Relaxed structures from a DFT study of these cases:
- interstitial C in Ni (Fm-3m); ferromagnetic
- a neutral Ni vacancy in Ni (Fm-3m); ferromagnetic
- C trapped at a vacancy in Ni (Fm-3m); ferromagnetic
- C migration by the interstitial mechanism in Ni (Fm-3m); ferromagnetic

They can include metastable forms, forms that only their symmetry keeps from distorting, and reference structures, such as a clean host or a free molecule. Many lattices were held, and may come from another functional. Learned potentials proposed many of the starting structures, and made any amorphous part.

A supercell (1 C and 108 Ni atoms, net moment 67 μB), relaxed in RPBE:
109
Lattice="0 -10.6597 0 -10.6597 0 0 0 0 -10.6597" pbc="T T T"
C -8.882 -8.883 -8.883
Ni -7.02 -8.883 -8.883
Ni -3.553 -8.883 -8.883
Ni -0.086 -8.883 -8.883
Ni -5.315 -7.091 -8.883
Ni -1.79 -7.091 -8.883
Ni -8.882 -7.021 -8.883
Ni -7.09 -5.316 -8.883
Ni -3.553 -5.323 -8.883
Ni -0.015 -5.317 -8.883
Ni -8.883 -3.553 -8.883
Ni -5.322 -3.554 -8.883
Ni -1.784 -3.554 -8.883
Ni -7.09 -1.79 -8.883
Ni -3.553 -1.784 -8.883
Ni -0.015 -1.791 -8.883
Ni -8.883 -0.086 -8.883
Ni -5.316 -0.016 -8.883
Ni -1.79 -0.016 -8.883
Ni -5.316 -8.883 -7.091
Ni -1.79 -8.883 -7.091
Ni -7.077 -7.078 -7.077
Ni -3.553 -7.103 -7.103
Ni -0.029 -7.078 -7.077
Ni -8.883 -5.316 -7.091
Ni -5.321 -5.322 -7.102
Ni -1.784 -5.322 -7.102
Ni -7.103 -3.553 -7.103
Ni -3.553 -3.554 -7.103
Ni -0.003 -3.554 -7.103
Ni -8.883 -1.79 -7.091
Ni -5.321 -1.785 -7.102
Ni -1.784 -1.785 -7.102
Ni -7.077 -0.029 -7.077
Ni -3.553 -0.004 -7.103
Ni -0.029 -0.03 -7.077
Ni -8.882 -8.883 -7.021
Ni -7.09 -8.883 -5.316
Ni -3.553 -8.883 -5.322
Ni -0.015 -8.883 -5.316
Ni -8.883 -7.091 -5.316
Ni -5.321 -7.102 -5.322
Ni -1.784 -7.102 -5.322
Ni -7.101 -5.322 -5.322
Ni -3.553 -5.327 -5.326
Ni -0.004 -5.322 -5.322
Ni -8.883 -3.553 -5.322
Ni -5.326 -3.553 -5.326
Ni -1.78 -3.554 -5.326
Ni -7.101 -1.785 -5.322
Ni -3.553 -1.78 -5.326
Ni -0.004 -1.785 -5.322
Ni -8.883 -0.016 -5.316
Ni -5.322 -0.005 -5.322
Ni -1.784 -0.005 -5.322
Ni -8.883 -8.883 -3.553
Ni -5.322 -8.883 -3.553
Ni -1.784 -8.883 -3.553
Ni -7.103 -7.103 -3.553
Ni -3.553 -7.104 -3.553
Ni -0.003 -7.103 -3.553
Ni -8.883 -5.323 -3.553
Ni -5.326 -5.327 -3.553
Ni -1.78 -5.327 -3.553
Ni -7.103 -3.553 -3.553
Ni -3.553 -3.553 -3.553
Ni -0.003 -3.554 -3.553
Ni -8.883 -1.784 -3.553
Ni -5.326 -1.78 -3.553
Ni -1.78 -1.78 -3.553
Ni -7.103 -0.004 -3.553
Ni -3.553 -0.004 -3.553
Ni -0.003 -0.004 -3.553
Ni -7.09 -8.883 -1.79
Ni -3.553 -8.883 -1.784
Ni -0.015 -8.883 -1.79
Ni -8.883 -7.091 -1.79
Ni -5.321 -7.102 -1.785
Ni -1.784 -7.102 -1.785
Ni -7.101 -5.322 -1.785
Ni -3.553 -5.327 -1.78
Ni -0.004 -5.322 -1.785
Ni -8.883 -3.553 -1.784
Ni -5.326 -3.554 -1.78
Ni -1.78 -3.553 -1.78
Ni -7.101 -1.785 -1.785
Ni -3.553 -1.78 -1.78
Ni -0.004 -1.785 -1.785
Ni -8.883 -0.016 -1.79
Ni -5.322 -0.005 -1.785
Ni -1.784 -0.005 -1.785
Ni -8.883 -8.883 -0.086
Ni -5.316 -8.883 -0.015
Ni -1.79 -8.883 -0.016
Ni -7.077 -7.078 -0.029
Ni -3.553 -7.103 -0.004
Ni -0.029 -7.078 -0.029
Ni -8.883 -5.317 -0.015
Ni -5.322 -5.323 -0.005
Ni -1.784 -5.322 -0.005
Ni -7.103 -3.553 -0.004
Ni -3.553 -3.554 -0.004
Ni -0.003 -3.553 -0.004
Ni -8.883 -1.791 -0.016
Ni -5.322 -1.785 -0.005
Ni -1.784 -1.785 -0.005
Ni -7.077 -0.029 -0.029
Ni -3.553 -0.004 -0.004
Ni -0.029 -0.029 -0.029

A supercell (107 Ni atoms, net moment 69.3 μB), relaxed in RPBE:
107
Lattice="0 -10.6597 0 -10.6597 0 0 0 0 -10.6597" pbc="T T T"
Ni -1.755 -1.757 -10.658
Ni -7.113 -8.888 -8.887
Ni -3.547 -8.888 -8.887
Ni 0 -8.906 -8.906
Ni -8.887 -7.113 -8.887
Ni -5.33 -7.109 -8.884
Ni -1.773 -7.113 -8.888
Ni -7.109 -5.33 -8.883
Ni -3.551 -5.331 -8.884
Ni 0 -5.33 -8.886
Ni -5.33 -3.552 -8.883
Ni -8.888 -3.547 -8.887
Ni -1.773 -3.548 -8.887
Ni -7.113 -1.773 -8.887
Ni -3.548 -1.773 -8.887
Ni 0 -1.755 -8.905
Ni -8.906 0 -8.906
Ni -5.331 -0.001 -8.886
Ni -1.754 -0.001 -8.905
Ni -8.888 -8.888 -7.113
Ni -5.33 -8.884 -7.109
Ni -1.773 -8.888 -7.113
Ni -7.11 -7.11 -7.11
Ni -3.55 -7.11 -7.11
Ni -0.001 -7.111 -7.111
Ni -8.884 -5.33 -7.109
Ni -5.33 -5.331 -7.108
Ni -1.777 -5.331 -7.109
Ni -7.11 -3.551 -7.11
Ni -3.55 -3.551 -7.11
Ni -0.001 -3.55 -7.11
Ni -8.888 -1.773 -7.113
Ni -5.33 -1.777 -7.109
Ni -1.773 -1.773 -7.113
Ni -7.11 -0.001 -7.11
Ni -3.55 0 -7.111
Ni 0 0 -7.121
Ni -7.109 -8.884 -5.33
Ni -3.552 -8.884 -5.33
Ni 0 -8.887 -5.33
Ni -8.884 -7.109 -5.33
Ni -5.33 -7.108 -5.33
Ni -1.777 -7.109 -5.33
Ni -7.108 -5.331 -5.33
Ni -3.552 -5.331 -5.33
Ni -0.001 -5.331 -5.33
Ni -8.884 -3.552 -5.33
Ni -5.33 -3.553 -5.33
Ni -1.777 -3.552 -5.33
Ni -7.109 -1.777 -5.33
Ni -3.551 -1.777 -5.33
Ni -0.001 -1.775 -5.33
Ni -8.886 -0.001 -5.33
Ni -5.33 -0.001 -5.33
Ni -1.774 -0.001 -5.33
Ni -5.331 -8.884 -3.551
Ni -7.11 -7.11 -3.55
Ni -3.55 -7.11 -3.55
Ni -8.884 -5.33 -3.551
Ni -5.33 -5.331 -3.552
Ni -1.777 -5.33 -3.551
Ni -7.11 -3.551 -3.55
Ni -3.55 -3.551 -3.55
Ni -5.33 -1.777 -3.551
Ni -8.888 -8.888 -3.547
Ni -1.773 -8.887 -3.548
Ni -0.001 -7.111 -3.549
Ni -0.001 -3.55 -3.55
Ni -8.887 -1.773 -3.548
Ni -1.773 -1.773 -3.547
Ni -7.11 -0.001 -3.55
Ni -3.55 0 -3.55
Ni 0 -0.001 -3.54
Ni -7.113 -8.888 -1.773
Ni -3.548 -8.888 -1.773
Ni -0.001 -8.906 -1.754
Ni -8.888 -7.113 -1.773
Ni -5.33 -7.109 -1.777
Ni -1.773 -7.114 -1.772
Ni -7.109 -5.33 -1.777
Ni -3.551 -5.331 -1.776
Ni -0.001 -5.331 -1.774
Ni -5.33 -3.552 -1.777
Ni -8.888 -3.548 -1.773
Ni -1.773 -3.548 -1.773
Ni -7.113 -1.773 -1.773
Ni -3.547 -1.773 -1.772
Ni 0.001 -1.755 -1.756
Ni -8.906 -0.001 -1.754
Ni -5.33 -0.001 -1.774
Ni -1.754 0.001 -1.756
Ni -8.907 -8.906 -0.001
Ni -5.33 -8.886 0
Ni -1.754 -8.906 0.001
Ni -7.11 -7.11 0
Ni -3.55 -7.111 0
Ni 0 -7.121 0
Ni -8.886 -5.33 0
Ni -5.33 -5.33 0
Ni -1.774 -5.33 0
Ni -3.55 -3.55 0
Ni -7.111 -3.55 0
Ni 0 -3.54 -0.001
Ni -8.907 -1.755 0
Ni -5.331 -1.775 0
Ni -7.122 0 0
Ni -3.54 -0.001 0

A supercell (1 C and 107 Ni atoms, net moment 66.6 μB), relaxed in RPBE:
108
Lattice="0 -10.6597 0 -10.6597 0 0 0 0 -10.6597" pbc="T T T"
C -8.91 -8.911 -8.91
Ni -7.037 -8.89 -8.889
Ni -3.547 -8.887 -8.886
Ni -0.103 -8.9 -8.899
Ni -5.319 -7.097 -8.884
Ni -1.787 -7.096 -8.886
Ni -8.889 -7.038 -8.889
Ni -7.096 -5.321 -8.884
Ni -3.552 -5.324 -8.883
Ni -0.014 -5.318 -8.886
Ni -5.323 -3.553 -8.883
Ni -8.886 -3.549 -8.886
Ni -1.78 -3.549 -8.887
Ni -7.094 -1.788 -8.886
Ni -3.548 -1.781 -8.888
Ni -0.018 -1.778 -8.9
Ni -8.899 -0.105 -8.899
Ni -5.317 -0.015 -8.886
Ni -1.776 -0.019 -8.9
Ni -5.319 -8.885 -7.096
Ni -1.787 -8.887 -7.095
Ni -7.081 -7.082 -7.081
Ni -3.552 -7.107 -7.106
Ni -0.03 -7.08 -7.079
Ni -8.884 -5.321 -7.096
Ni -5.323 -5.324 -7.104
Ni -1.785 -5.323 -7.103
Ni -7.106 -3.553 -7.106
Ni -3.551 -3.552 -7.106
Ni -0.004 -3.552 -7.105
Ni -8.886 -1.788 -7.094
Ni -5.321 -1.786 -7.103
Ni -1.782 -1.784 -7.107
Ni -7.078 -0.03 -7.079
Ni -3.551 -0.005 -7.106
Ni -0.032 -0.033 -7.091
Ni -8.889 -8.89 -7.037
Ni -7.096 -8.885 -5.32
Ni -3.552 -8.884 -5.324
Ni -0.015 -8.887 -5.318
Ni -8.884 -7.097 -5.32
Ni -5.323 -7.105 -5.323
Ni -1.785 -7.104 -5.322
Ni -7.103 -5.324 -5.323
Ni -3.552 -5.327 -5.326
Ni -0.004 -5.321 -5.321
Ni -8.883 -3.553 -5.323
Ni -5.326 -3.554 -5.326
Ni -1.78 -3.552 -5.325
Ni -7.103 -1.786 -5.322
Ni -3.551 -1.781 -5.325
Ni -0.005 -1.783 -5.322
Ni -8.886 -0.016 -5.318
Ni -5.32 -0.005 -5.32
Ni -1.782 -0.006 -5.322
Ni -5.323 -8.884 -3.552
Ni -7.106 -7.107 -3.552
Ni -3.551 -7.107 -3.551
Ni -0.004 -7.106 -3.551
Ni -8.883 -5.324 -3.552
Ni -5.326 -5.327 -3.553
Ni -1.78 -5.326 -3.551
Ni -7.106 -3.552 -3.551
Ni -5.325 -1.781 -3.551
Ni -7.105 -0.005 -3.551
Ni -8.886 -8.887 -3.548
Ni -1.78 -8.889 -3.548
Ni -3.549 -3.55 -3.549
Ni -0.003 -3.549 -3.548
Ni -8.887 -1.781 -3.548
Ni -1.774 -1.775 -3.544
Ni -3.548 -0.004 -3.548
Ni -0.004 -0.005 -3.54
Ni -7.095 -8.887 -1.787
Ni -3.548 -8.889 -1.78
Ni -0.018 -8.901 -1.777
Ni -8.886 -7.096 -1.787
Ni -5.321 -7.104 -1.785
Ni -1.783 -7.108 -1.783
Ni -7.103 -5.323 -1.785
Ni -3.551 -5.326 -1.78
Ni -0.005 -5.323 -1.783
Ni -5.325 -3.552 -1.78
Ni -8.887 -3.549 -1.78
Ni -1.774 -3.545 -1.774
Ni -7.107 -1.784 -1.783
Ni -3.544 -1.775 -1.774
Ni -0.003 -1.758 -1.757
Ni -8.9 -0.019 -1.777
Ni -5.322 -0.006 -1.783
Ni -1.756 -0.004 -1.757
Ni -8.899 -8.901 -0.103
Ni -5.317 -8.887 -0.015
Ni -1.776 -8.901 -0.018
Ni -7.079 -7.079 -0.03
Ni -3.551 -7.106 -0.004
Ni -0.032 -7.092 -0.032
Ni -8.886 -5.319 -0.014
Ni -5.32 -5.321 -0.004
Ni -1.782 -5.323 -0.005
Ni -7.105 -3.552 -0.004
Ni -3.548 -3.549 -0.003
Ni -0.004 -3.541 -0.004
Ni -8.9 -1.778 -0.018
Ni -5.322 -1.784 -0.005
Ni -1.756 -1.758 -0.003
Ni -7.091 -0.033 -0.032
Ni -3.54 -0.005 -0.004

A supercell (1 C and 107 Ni atoms, net moment 66.7 μB), relaxed in RPBE:
108
Lattice="0 -10.6597 0 -10.6597 0 0 0 0 -10.6597" pbc="T T T"
Ni -10.634 -8.874 -8.873
Ni -7.115 -8.888 -8.887
Ni -3.575 -8.859 -8.858
Ni -8.881 -7.109 -8.883
Ni -5.338 -7.104 -8.88
Ni -1.774 -7.101 -8.876
Ni -10.655 -5.331 -8.881
Ni -7.11 -5.331 -8.88
Ni -3.555 -5.331 -8.882
Ni -8.881 -3.553 -8.883
Ni -5.338 -3.558 -8.88
Ni -1.774 -3.561 -8.876
Ni -10.634 -1.788 -8.873
Ni -7.115 -1.774 -8.886
Ni -3.575 -1.803 -8.858
Ni -8.901 -0.001 -8.901
Ni -5.337 -0.001 -8.874
Ni -1.742 -0.001 -8.828
Ni -8.881 -8.884 -7.108
Ni -5.338 -8.881 -7.103
Ni -1.774 -8.877 -7.1
Ni -10.656 -7.103 -7.102
Ni -7.11 -7.108 -7.107
Ni -3.556 -7.103 -7.102
Ni -8.88 -5.331 -7.105
Ni -5.334 -5.331 -7.105
Ni -1.777 -5.331 -7.104
Ni -10.656 -3.559 -7.102
Ni -7.11 -3.553 -7.107
Ni -3.556 -3.559 -7.101
Ni -8.881 -1.777 -7.108
Ni -5.338 -1.781 -7.103
Ni -1.774 -1.785 -7.1
Ni -10.64 -0.001 -7.101
Ni -7.112 -0.001 -7.108
Ni -3.566 -0.001 -7.098
Ni -10.655 -8.882 -5.33
Ni -7.11 -8.881 -5.33
Ni -3.556 -8.883 -5.33
Ni -8.88 -7.107 -5.33
Ni -5.334 -7.106 -5.33
Ni -1.777 -7.105 -5.33
Ni -10.658 -5.331 -5.33
Ni -7.107 -5.331 -5.33
Ni -3.556 -5.331 -5.33
Ni -8.88 -3.555 -5.33
Ni -5.334 -3.556 -5.33
Ni -1.777 -3.558 -5.33
Ni -10.655 -1.78 -5.33
Ni -7.11 -1.781 -5.33
Ni -3.556 -1.779 -5.33
Ni -8.875 -0.001 -5.33
Ni -5.343 -0.001 -5.33
Ni -1.776 -0.001 -5.33
Ni -8.881 -8.884 -3.552
Ni -5.338 -8.881 -3.557
Ni -1.774 -8.877 -3.56
Ni -10.656 -7.103 -3.558
Ni -7.11 -7.108 -3.552
Ni -3.556 -7.103 -3.558
Ni -8.88 -5.331 -3.554
Ni -5.334 -5.331 -3.555
Ni -1.777 -5.331 -3.556
Ni -10.656 -3.559 -3.558
Ni -7.11 -3.553 -3.552
Ni -3.556 -3.56 -3.558
Ni -8.881 -1.777 -3.552
Ni -5.338 -1.781 -3.557
Ni -1.774 -1.785 -3.56
Ni -10.64 -0.001 -3.559
Ni -7.112 -0.001 -3.552
Ni -3.567 -0.001 -3.562
Ni -10.634 -8.874 -1.787
Ni -7.115 -8.888 -1.773
Ni -3.575 -8.859 -1.801
Ni -8.881 -7.109 -1.776
Ni -5.338 -7.104 -1.78
Ni -1.774 -7.101 -1.784
Ni -10.655 -5.331 -1.779
Ni -7.11 -5.331 -1.78
Ni -3.555 -5.331 -1.778
Ni -8.881 -3.553 -1.776
Ni -5.338 -3.558 -1.78
Ni -1.774 -3.561 -1.784
Ni -10.634 -1.788 -1.786
Ni -7.115 -1.774 -1.773
Ni -3.575 -1.803 -1.802
Ni -8.901 -0.001 -1.759
Ni -5.337 -0.001 -1.785
Ni -1.742 -0.001 -1.832
Ni -8.901 -8.902 0
Ni -5.337 -8.875 0
Ni -1.742 -8.829 0
Ni -10.64 -7.101 0
Ni -7.112 -7.109 0
Ni -3.567 -7.099 0
Ni -8.875 -5.331 0
Ni -5.343 -5.331 0
Ni -1.776 -5.331 0
Ni -10.64 -3.56 0
Ni -7.112 -3.553 0
Ni -3.566 -3.562 0
Ni -8.901 -1.76 0
Ni -5.337 -1.786 0
Ni -1.742 -1.832 0
Ni -7.119 -0.001 0
Ni -3.601 -0.001 0
C -1.701 -0.001 0
